Relaxed structures from a DFT study of these cases:
- Co on Ti's site in TiSi2 (Cmcm)
- Co on Si's site in TiSi2 (Cmcm)

They can include metastable forms and reference structures, such as a clean host or a free molecule. Learned potentials proposed many of the starting structures, and made any amorphous part.

A periodic cell (CoSi144Ti71), relaxed in r2SCAN:
216
Lattice="-10.5825 0 -10.6963 10.5825 0 -10.6963 10.5825 -13.5139 0" pbc="T T T"
Ti 7.057 -12.121 -18.718
Ti 10.584 -12.121 -18.718
Si 8.818 -10.131 -18.719
Si 3.495 -7.528 -18.735
Si 7.052 -7.549 -18.72
Ti 5.285 -5.368 -18.724
Si 0.001 -3.364 -18.678
Si 3.526 -3.364 -18.678
Si -1.762 -0.793 -18.717
Si 1.764 -0.803 -18.704
Co 1.764 -4.845 -18.408
Si 3.443 -5.901 -16.995
Si 8.816 -12.724 -16.934
Si 12.346 -12.72 -16.934
Si 7.051 -10.135 -16.935
Si 10.582 -10.14 -16.935
Ti 8.817 -8.151 -16.938
Ti 5.285 -8.15 -16.946
Si 7.043 -5.971 -16.941
Si 5.294 -3.385 -16.935
Ti -0.01 -1.375 -16.919
Ti 3.537 -1.375 -16.919
Si 1.764 -3.28 -16.849
Ti 3.526 -12.123 -15.153
Ti 7.05 -12.119 -15.152
Ti 10.58 -12.116 -15.15
Ti 14.112 -12.116 -15.15
Si 5.287 -10.125 -15.157
Si 8.817 -10.13 -15.152
Si 10.582 -7.551 -15.155
Si 0.009 -7.493 -15.181
Si 3.518 -7.493 -15.181
Si 7.049 -7.544 -15.156
Ti -1.75 -5.361 -15.165
Ti 5.277 -5.361 -15.165
Ti 8.812 -5.365 -15.16
Si -3.528 -3.373 -15.15
Si 7.056 -3.373 -15.15
Si -5.292 -0.788 -15.153
Si 12.346 -10.128 -15.147
Ti 1.764 -5.339 -15.133
Si -0.01 -3.361 -15.134
Si 3.538 -3.361 -15.134
Si -1.773 -0.782 -15.144
Si 1.764 -0.772 -15.141
Si 5.301 -0.782 -15.144
Si 5.287 -12.726 -13.368
Si 8.814 -12.719 -13.367
Si 12.346 -12.712 -13.364
Si 15.879 -12.719 -13.367
Si 3.523 -10.137 -13.378
Si 7.05 -10.139 -13.372
Si 10.582 -10.136 -13.365
Si 14.111 -10.136 -13.365
Ti 8.815 -8.151 -13.374
Ti 1.764 -8.144 -13.381
Ti 5.284 -8.148 -13.377
Ti 12.346 -8.148 -13.364
Si 0.002 -5.961 -13.369
Si 3.526 -5.961 -13.369
Si 7.052 -5.963 -13.373
Si 10.572 -5.973 -13.382
Si -1.771 -3.383 -13.363
Si 1.764 -3.371 -13.357
Si 5.298 -3.383 -13.363
Si 8.825 -3.389 -13.364
Ti -3.533 -1.396 -13.366
Ti -0.006 -1.386 -13.361
Ti 3.533 -1.386 -13.361
Ti 7.06 -1.396 -13.366
Ti 0.004 -12.123 -11.586
Ti 3.523 -12.123 -11.586
Ti 7.05 -12.121 -11.588
Ti 10.579 -12.122 -11.587
Ti 14.113 -12.122 -11.587
Ti 17.643 -12.121 -11.588
Si -1.76 -10.131 -11.591
Si 1.764 -10.13 -11.592
Si 5.287 -10.131 -11.591
Si 8.816 -10.128 -11.589
Si 12.346 -10.128 -11.58
Si 15.876 -10.128 -11.589
Si -3.523 -7.549 -11.593
Si 0.002 -7.545 -11.592
Si 3.525 -7.545 -11.592
Si 7.051 -7.549 -11.593
Si 10.576 -7.504 -11.574
Si 14.117 -7.504 -11.574
Ti -5.301 -5.375 -11.584
Ti -1.766 -5.364 -11.585
Ti 1.764 -5.359 -11.582
Ti 5.294 -5.364 -11.585
Ti 8.829 -5.375 -11.584
Ti 12.346 -5.371 -11.632
Si -3.538 -3.378 -11.58
Si -0.002 -3.371 -11.582
Si 3.53 -3.371 -11.582
Si 7.065 -3.378 -11.58
Si 10.593 -3.383 -11.583
Si -8.819 -0.81 -11.585
Si -5.299 -0.792 -11.584
Si -1.77 -0.786 -11.584
Si 1.764 -0.784 -11.585
Si 5.297 -0.786 -11.584
Si 8.826 -0.792 -11.584
Si 1.764 -12.745 -9.802
Si 5.288 -12.73 -9.802
Si 8.815 -12.725 -9.804
Si 12.346 -12.722 -9.805
Si 15.878 -12.725 -9.804
Si 19.405 -12.73 -9.802
Si 0.002 -10.142 -9.806
Si 3.526 -10.142 -9.806
Si 7.054 -10.137 -9.809
Si 10.576 -10.142 -9.803
Si 14.117 -10.142 -9.803
Si 17.639 -10.137 -9.809
Ti -1.762 -8.152 -9.807
Ti 1.764 -8.151 -9.806
Ti 5.29 -8.152 -9.807
Ti 8.814 -8.158 -9.805
Ti 12.346 -8.169 -9.836
Ti 15.879 -8.158 -9.805
Si -3.539 -5.976 -9.808
Si -0.001 -5.97 -9.805
Si 3.529 -5.97 -9.805
Si 7.067 -5.976 -9.808
Si 10.707 -5.91 -9.751
Si 13.986 -5.91 -9.751
Si -5.308 -3.396 -9.794
Si -1.769 -3.384 -9.803
Si 1.764 -3.381 -9.802
Si 5.296 -3.384 -9.803
Si 8.836 -3.396 -9.794
Ti -7.067 -1.423 -9.794
Ti -3.531 -1.396 -9.805
Ti -0.003 -1.394 -9.804
Ti 3.53 -1.394 -9.804
Ti 7.059 -1.396 -9.805
Ti 10.595 -1.423 -9.794
Si 12.346 -3.496 -9.744
Ti 3.526 -12.121 -8.022
Ti 7.053 -12.121 -8.022
Ti 10.581 -12.13 -8.023
Ti 14.112 -12.13 -8.023
Si 1.764 -10.134 -8.023
Si 5.292 -10.131 -8.023
Si 8.821 -10.135 -8.026
Si 12.346 -10.138 -8.028
Si 15.872 -10.135 -8.026
Si -0.001 -7.545 -8.023
Si 3.528 -7.545 -8.023
Si 7.058 -7.549 -8.024
Si 10.615 -7.528 -8.039
Ti -1.768 -5.365 -8.024
Ti 1.764 -5.363 -8.022
Ti 5.296 -5.365 -8.024
Ti 8.825 -5.368 -8.028
Si -3.538 -3.379 -8.024
Si -0.003 -3.375 -8.022
Si 3.531 -3.375 -8.022
Si 7.065 -3.379 -8.024
Si -5.293 -0.793 -8.021
Si -1.767 -0.789 -8.022
Si 1.764 -0.788 -8.022
Si 5.294 -0.789 -8.022
Si 10.667 -5.901 -6.299
Si 5.294 -12.724 -6.238
Si 8.819 -12.726 -6.24
Si 12.346 -12.723 -6.24
Si 15.873 -12.726 -6.24
Si 3.528 -10.14 -6.239
Si 7.059 -10.135 -6.239
Si 10.581 -10.14 -6.249
Si 14.111 -10.14 -6.249
Ti 1.764 -8.152 -6.24
Ti 5.293 -8.151 -6.241
Ti 12.346 -8.167 -6.233
Ti 8.825 -8.15 -6.25
Si -0.001 -5.972 -6.239
Si 3.528 -5.972 -6.239
Si 7.067 -5.971 -6.244
Si -1.766 -3.384 -6.241
Si 1.764 -3.384 -6.24
Si 5.294 -3.384 -6.241
Si 8.816 -3.385 -6.239
Ti -3.527 -1.393 -6.237
Ti -0.001 -1.396 -6.241
Ti 3.529 -1.396 -6.241
Ti 7.055 -1.393 -6.237
Ti 7.06 -12.119 -4.455
Ti 10.584 -12.123 -4.457
Si 5.293 -10.13 -4.455
Si 8.823 -10.125 -4.461
Si 12.346 -10.128 -4.47
Si 3.529 -7.551 -4.458
Si 7.061 -7.544 -4.459
Ti 1.764 -5.362 -4.453
Ti 5.298 -5.365 -4.464
Si -0.001 -3.374 -4.459
Si 3.529 -3.374 -4.459
Si -1.763 -0.788 -4.457
Si 1.764 -0.789 -4.46
Si 8.823 -12.726 -2.672
Si 12.346 -12.736 -2.671
Si 7.06 -10.139 -2.676
Si 10.587 -10.137 -2.682
Ti 5.295 -8.151 -2.677
Ti 8.826 -8.148 -2.681
Si 3.538 -5.973 -2.685
Si 7.058 -5.963 -2.676
Si 1.764 -3.379 -2.67
Si 5.285 -3.389 -2.668
Ti 0 -1.396 -2.675
Ti 3.528 -1.396 -2.675
Si 3.517 -3.383 -0.886

A periodic cell (CoSi143Ti72, net moment 2 μB), relaxed in r2SCAN:
216
Lattice="-10.5825 0 -10.6963 10.5825 0 -10.6963 10.5825 -13.5139 0" pbc="T T T"
Si 1.764 -3.329 -20.491
Ti 7.049 -12.118 -18.719
Ti 10.551 -12.111 -18.719
Si 5.288 -10.127 -18.719
Si 8.813 -10.132 -18.719
Si 3.525 -7.531 -18.719
Si 7.053 -7.543 -18.719
Ti 5.287 -5.357 -18.719
Ti 1.764 -5.347 -18.719
Si 0.032 -3.304 -18.719
Si 3.495 -3.304 -18.719
Co 1.764 -1.138 -18.719
Si -1.746 -0.774 -18.719
Si 12.346 -12.945 -17.075
Si 8.813 -12.726 -16.927
Si 10.585 -10.154 -16.944
Si 7.052 -10.139 -16.936
Ti 8.817 -8.151 -16.934
Ti 5.288 -8.147 -16.936
Si 3.52 -5.956 -16.934
Si 7.051 -5.968 -16.937
Si -1.76 -3.374 -16.935
Si 5.288 -3.374 -16.935
Si 1.764 -3.329 -16.946
Ti -0.048 -1.387 -16.873
Ti 3.576 -1.387 -16.873
Ti 3.526 -12.119 -15.154
Ti 7.048 -12.116 -15.15
Ti 10.595 -12.133 -15.168
Ti 14.098 -12.133 -15.168
Si 1.764 -10.129 -15.151
Si 5.288 -10.129 -15.151
Si 8.822 -10.137 -15.156
Si 12.346 -10.144 -15.168
Si 10.583 -7.552 -15.155
Si 0.002 -7.539 -15.153
Si 3.525 -7.539 -15.153
Si 7.053 -7.545 -15.153
Ti -1.763 -5.366 -15.151
Ti 5.291 -5.366 -15.151
Ti 8.818 -5.365 -15.156
Si -3.526 -3.374 -15.155
Si 0.001 -3.372 -15.151
Si 3.527 -3.372 -15.151
Si 7.054 -3.374 -15.155
Si -5.291 -0.783 -15.153
Ti 1.764 -5.368 -15.143
Si -1.782 -0.789 -15.138
Si 1.764 -0.774 -15.139
Si 5.309 -0.789 -15.138
Si 5.286 -12.717 -13.367
Si 8.824 -12.717 -13.374
Si 12.346 -12.718 -13.369
Si 15.868 -12.717 -13.374
Si 0.003 -10.147 -13.361
Si 3.525 -10.147 -13.361
Si 7.055 -10.139 -13.37
Si 10.585 -10.147 -13.38
Si 14.108 -10.147 -13.38
Ti 1.764 -8.155 -13.368
Ti 5.29 -8.152 -13.369
Ti 8.82 -8.152 -13.371
Ti 12.346 -8.155 -13.373
Si 0 -5.97 -13.365
Si 3.527 -5.97 -13.365
Si 7.055 -5.969 -13.37
Si 10.583 -5.97 -13.376
Si -1.764 -3.386 -13.368
Si 1.764 -3.383 -13.368
Si 5.291 -3.386 -13.368
Si 8.819 -3.386 -13.373
Ti -3.528 -1.395 -13.37
Ti -0.002 -1.395 -13.362
Ti 3.529 -1.395 -13.362
Ti 7.055 -1.395 -13.37
Ti 0.012 -12.133 -11.573
Ti 3.515 -12.133 -11.573
Ti 7.062 -12.116 -11.59
Ti 10.584 -12.119 -11.587
Ti 14.108 -12.119 -11.587
Ti 17.631 -12.116 -11.59
Si -1.76 -10.137 -11.585
Si 1.764 -10.144 -11.573
Si 5.288 -10.137 -11.585
Si 8.822 -10.129 -11.59
Si 12.346 -10.129 -11.59
Si 15.87 -10.129 -11.59
Si 0.001 -7.552 -11.586
Si 3.527 -7.552 -11.586
Si -3.529 -7.545 -11.588
Si 7.057 -7.545 -11.588
Si 10.585 -7.539 -11.588
Si 14.108 -7.539 -11.588
Ti -5.292 -5.366 -11.589
Ti -1.765 -5.365 -11.584
Ti 1.764 -5.365 -11.584
Ti 5.292 -5.365 -11.584
Ti 8.819 -5.366 -11.589
Ti 12.346 -5.368 -11.597
Si -3.529 -3.374 -11.586
Si 0 -3.376 -11.586
Si 3.528 -3.376 -11.586
Si 7.056 -3.374 -11.586
Si 10.583 -3.372 -11.59
Si -8.819 -0.774 -11.602
Si -5.273 -0.789 -11.602
Si -1.764 -0.783 -11.588
Si 1.764 -0.785 -11.585
Si 5.291 -0.783 -11.588
Si 8.801 -0.789 -11.602
Ti -7.007 -1.387 -9.867
Ti 10.534 -1.387 -9.867
Si 5.297 -12.726 -9.814
Si 8.822 -12.724 -9.804
Si 12.346 -12.726 -9.803
Si 15.871 -12.724 -9.804
Si 19.395 -12.726 -9.814
Si 0.003 -10.154 -9.797
Si 3.525 -10.154 -9.797
Si 7.058 -10.139 -9.805
Si 10.584 -10.137 -9.806
Si 14.109 -10.137 -9.806
Si 17.634 -10.139 -9.805
Ti -1.766 -8.151 -9.806
Ti 5.293 -8.151 -9.806
Ti 1.764 -8.15 -9.803
Ti 8.822 -8.147 -9.805
Ti 12.346 -8.148 -9.804
Ti 15.87 -8.147 -9.805
Si -3.531 -5.968 -9.804
Si -0.001 -5.977 -9.803
Si 3.528 -5.977 -9.803
Si 7.059 -5.968 -9.804
Si 10.59 -5.956 -9.807
Si 14.103 -5.956 -9.807
Si -5.295 -3.374 -9.805
Si -1.765 -3.383 -9.804
Si 1.764 -3.385 -9.804
Si 5.293 -3.383 -9.804
Si 8.822 -3.374 -9.805
Ti -3.524 -1.392 -9.801
Ti 0 -1.395 -9.805
Ti 3.528 -1.395 -9.805
Ti 7.051 -1.392 -9.801
Si 1.764 -12.945 -9.666
Ti 3.559 -12.111 -8.022
Ti 7.061 -12.118 -8.022
Ti 10.584 -12.118 -8.022
Ti 14.108 -12.118 -8.022
Si 1.764 -10.162 -8.022
Si 5.297 -10.132 -8.022
Si 8.822 -10.127 -8.022
Si 12.346 -10.126 -8.022
Si -0.001 -7.559 -8.022
Si 3.528 -7.559 -8.022
Si 7.057 -7.543 -8.022
Si 10.585 -7.531 -8.022
Ti -1.766 -5.365 -8.022
Ti 1.764 -5.366 -8.022
Ti 5.293 -5.365 -8.022
Ti 8.823 -5.357 -8.022
Si -3.532 -3.373 -8.022
Si -0.001 -3.376 -8.022
Si 3.529 -3.376 -8.022
Si 7.059 -3.373 -8.022
Si -5.309 -0.774 -8.022
Si -1.761 -0.786 -8.022
Si 1.764 -0.789 -8.022
Si 5.289 -0.786 -8.022
Si 5.297 -12.726 -6.231
Si 8.822 -12.724 -6.24
Si 12.346 -12.726 -6.242
Si 15.871 -12.724 -6.24
Si 3.525 -10.154 -6.248
Si 7.058 -10.139 -6.24
Si 10.584 -10.137 -6.239
Si 14.109 -10.137 -6.239
Ti 5.293 -8.151 -6.238
Ti 1.764 -8.15 -6.241
Ti 8.822 -8.147 -6.24
Ti 12.346 -8.148 -6.24
Si -0.001 -5.977 -6.242
Si 3.528 -5.977 -6.242
Si 7.059 -5.968 -6.241
Si 10.59 -5.956 -6.237
Si -1.765 -3.383 -6.24
Si 1.764 -3.385 -6.241
Si 5.293 -3.383 -6.24
Ti -3.524 -1.392 -6.243
Ti 0 -1.395 -6.239
Ti 3.528 -1.395 -6.239
Ti 7.051 -1.392 -6.243
Ti 7.062 -12.116 -4.454
Ti 10.584 -12.119 -4.458
Si 5.288 -10.137 -4.46
Si 8.822 -10.129 -4.455
Si 3.527 -7.552 -4.458
Si 7.057 -7.545 -4.457
Ti 1.764 -5.365 -4.461
Ti 5.292 -5.365 -4.46
Si 0 -3.376 -4.458
Si 3.528 -3.376 -4.458
Si -1.764 -0.783 -4.457
Si 1.764 -0.785 -4.459
Si 8.824 -12.717 -2.67
Si 12.346 -12.718 -2.676
Si 7.055 -10.139 -2.674
Ti 5.29 -8.152 -2.675
Ti 8.82 -8.152 -2.673
Si 3.527 -5.97 -2.679
Si 7.055 -5.969 -2.674
Si 1.764 -3.383 -2.676
Si 5.291 -3.386 -2.676
Ti -0.002 -1.395 -2.682
Ti 3.529 -1.395 -2.682
Si 3.527 -3.372 -0.894

A periodic cell (CoSi143Ti72), relaxed in r2SCAN:
216
Lattice="-10.5825 0 -10.6963 10.5825 0 -10.6963 10.5825 -13.5139 0" pbc="T T T"
Si 1.873 -3.382 -20.406
Ti 7.052 -12.118 -18.719
Ti 10.568 -12.117 -18.719
Si 5.289 -10.119 -18.719
Si 8.818 -10.133 -18.719
Si 3.528 -7.474 -18.719
Si 7.059 -7.533 -18.719
Ti 1.742 -5.378 -18.719
Ti 5.313 -5.378 -18.719
Si 0.01 -3.384 -18.719
Co 3.528 -3.047 -18.719
Si 1.883 -1.117 -18.719
Si -1.758 -0.784 -18.719
Si 12.345 -12.839 -16.998
Si 1.873 -3.382 -17.031
Si 5.182 -3.382 -17.031
Si 8.816 -12.724 -16.936
Si 3.528 -10.128 -16.937
Si 7.054 -10.135 -16.937
Si 10.585 -10.148 -16.94
Ti 8.82 -8.152 -16.936
Ti 5.29 -8.142 -16.938
Si 7.053 -5.959 -16.933
Si 3.528 -5.856 -16.946
Si -1.756 -3.381 -16.937
Ti -0.006 -1.399 -16.938
Ti 3.528 -1.353 -16.792
Ti 3.528 -12.116 -15.156
Ti 7.053 -12.117 -15.155
Ti 10.583 -12.126 -15.161
Ti 14.11 -12.13 -15.16
Si 1.766 -10.123 -15.157
Si 5.289 -10.123 -15.157
Si 8.819 -10.132 -15.154
Si 12.347 -10.14 -15.16
Si 0.001 -7.541 -15.154
Si 3.528 -7.505 -15.175
Si 7.054 -7.541 -15.154
Si 10.585 -7.55 -15.152
Ti -1.764 -5.366 -15.154
Ti 8.819 -5.366 -15.154
Si -3.523 -3.376 -15.155
Si 0.028 -3.372 -15.18
Si 7.027 -3.372 -15.18
Si -5.288 -0.78 -15.155
Si -1.763 -0.784 -15.155
Ti 1.763 -5.365 -15.139
Ti 5.292 -5.365 -15.139
Si 3.528 -3.373 -15.127
Si 1.738 -0.782 -15.121
Si 5.317 -0.782 -15.121
Si 5.293 -12.707 -13.374
Si 8.819 -12.72 -13.37
Si 12.345 -12.707 -13.367
Si 15.875 -12.707 -13.367
Si 3.528 -10.146 -13.362
Si 7.053 -10.141 -13.368
Si 10.584 -10.141 -13.372
Si 14.11 -10.146 -13.378
Ti 1.767 -8.151 -13.374
Ti 5.288 -8.151 -13.374
Ti 8.819 -8.154 -13.37
Ti 12.35 -8.151 -13.367
Si -0.001 -5.969 -13.367
Si 3.528 -5.97 -13.363
Si 7.056 -5.969 -13.367
Si 10.582 -5.969 -13.373
Si -1.764 -3.387 -13.37
Si 1.76 -3.384 -13.366
Si 5.295 -3.384 -13.366
Si 8.819 -3.387 -13.37
Ti -3.52 -1.393 -13.378
Ti -0.008 -1.393 -13.362
Ti 3.528 -1.389 -13.352
Ti 7.063 -1.393 -13.362
Ti 0.001 -12.126 -11.58
Ti 3.528 -12.13 -11.581
Ti 7.054 -12.126 -11.58
Ti 10.584 -12.117 -11.585
Ti 14.11 -12.116 -11.585
Ti 17.636 -12.117 -11.585
Si -1.764 -10.132 -11.587
Si 1.764 -10.14 -11.581
Si 5.291 -10.14 -11.581
Si 8.819 -10.132 -11.587
Si 12.348 -10.123 -11.584
Si 15.872 -10.123 -11.584
Si 3.528 -7.553 -11.588
Si -3.529 -7.541 -11.587
Si 0.002 -7.55 -11.589
Si 7.053 -7.55 -11.589
Si 10.584 -7.541 -11.587
Si 14.11 -7.505 -11.566
Ti -5.291 -5.365 -11.602
Ti -1.764 -5.366 -11.587
Ti 1.762 -5.366 -11.583
Ti 5.293 -5.366 -11.583
Ti 8.819 -5.366 -11.587
Ti 12.346 -5.365 -11.602
Si -3.556 -3.372 -11.56
Si -0.004 -3.376 -11.586
Si 3.528 -3.375 -11.585
Si 7.059 -3.376 -11.586
Si 10.611 -3.372 -11.56
Si -8.844 -0.782 -11.62
Si -5.266 -0.782 -11.62
Si -1.765 -0.784 -11.586
Si 1.761 -0.78 -11.586
Si 5.295 -0.78 -11.586
Si 8.82 -0.784 -11.586
Ti -7.055 -1.353 -9.948
Si 8.821 -12.724 -9.805
Si 12.348 -12.722 -9.802
Si 15.872 -12.722 -9.802
Si 19.399 -12.724 -9.805
Si 3.528 -10.161 -9.798
Si 0.003 -10.148 -9.801
Si 7.052 -10.148 -9.801
Si 10.583 -10.135 -9.804
Si 14.11 -10.128 -9.803
Si 17.637 -10.135 -9.804
Ti -1.762 -8.152 -9.805
Ti 1.765 -8.154 -9.805
Ti 5.29 -8.154 -9.805
Ti 8.817 -8.152 -9.805
Ti 12.348 -8.142 -9.803
Ti 15.873 -8.142 -9.803
Si -3.53 -5.959 -9.808
Si 0 -5.975 -9.804
Si 3.528 -5.978 -9.804
Si 7.055 -5.975 -9.804
Si 10.585 -5.959 -9.808
Si 14.11 -5.856 -9.795
Si -1.771 -3.381 -9.804
Si 1.762 -3.383 -9.804
Si 5.293 -3.383 -9.804
Si 8.827 -3.381 -9.804
Ti -3.522 -1.399 -9.803
Ti 0 -1.393 -9.806
Ti 3.528 -1.392 -9.806
Ti 7.055 -1.393 -9.806
Ti 10.577 -1.399 -9.803
Si 1.763 -12.839 -9.743
Si 5.292 -12.839 -9.743
Si -5.4 -3.382 -9.71
Ti 3.528 -12.141 -8.022
Ti 7.07 -12.117 -8.022
Ti 10.586 -12.118 -8.022
Ti 14.11 -12.115 -8.022
Si 1.762 -10.15 -8.022
Si 5.293 -10.15 -8.022
Si 8.819 -10.133 -8.022
Si 12.348 -10.119 -8.022
Si 0.003 -7.553 -8.022
Si 3.528 -7.557 -8.022
Si 7.052 -7.553 -8.022
Si 10.579 -7.533 -8.022
Ti -1.76 -5.37 -8.022
Ti 1.764 -5.365 -8.022
Ti 5.291 -5.365 -8.022
Ti 8.815 -5.37 -8.022
Si -3.538 -3.384 -8.022
Si -0.003 -3.375 -8.022
Si 3.528 -3.374 -8.022
Si 7.058 -3.375 -8.022
Si -5.41 -1.117 -8.022
Si -1.769 -0.784 -8.022
Si 1.763 -0.786 -8.022
Si 5.292 -0.786 -8.022
Si 5.292 -12.839 -6.301
Si 8.821 -12.724 -6.239
Si 12.348 -12.722 -6.242
Si 15.872 -12.722 -6.242
Si 3.528 -10.161 -6.246
Si 7.052 -10.148 -6.243
Si 10.583 -10.135 -6.241
Ti 1.765 -8.154 -6.24
Ti 5.29 -8.154 -6.24
Ti 8.817 -8.152 -6.24
Ti 12.348 -8.142 -6.242
Si 0 -5.975 -6.24
Si 3.528 -5.978 -6.241
Si 7.055 -5.975 -6.24
Si 10.585 -5.959 -6.237
Si -1.771 -3.381 -6.241
Si 1.762 -3.383 -6.24
Si 5.293 -3.383 -6.24
Ti -3.522 -1.399 -6.241
Ti 0 -1.393 -6.239
Ti 3.528 -1.392 -6.239
Ti 7.055 -1.393 -6.239
Ti 7.054 -12.126 -4.465
Ti 10.584 -12.117 -4.459
Si 5.291 -10.14 -4.464
Si 8.819 -10.132 -4.457
Si 3.528 -7.553 -4.457
Si 7.053 -7.55 -4.456
Ti 1.762 -5.366 -4.461
Ti 5.293 -5.366 -4.461
Si -0.004 -3.376 -4.459
Si 3.528 -3.375 -4.46
Si -1.765 -0.784 -4.458
Si 1.761 -0.78 -4.459
Si 8.819 -12.72 -2.674
Si 12.345 -12.707 -2.678
Si 7.053 -10.141 -2.676
Si 10.584 -10.141 -2.672
Ti 5.288 -8.151 -2.671
Ti 8.819 -8.154 -2.674
Si 3.528 -5.97 -2.682
Si 7.056 -5.969 -2.677
Si 1.76 -3.384 -2.678
Si 5.295 -3.384 -2.678
Ti -0.008 -1.393 -2.682
Ti 3.528 -1.389 -2.693
Si 3.528 -3.373 -0.918
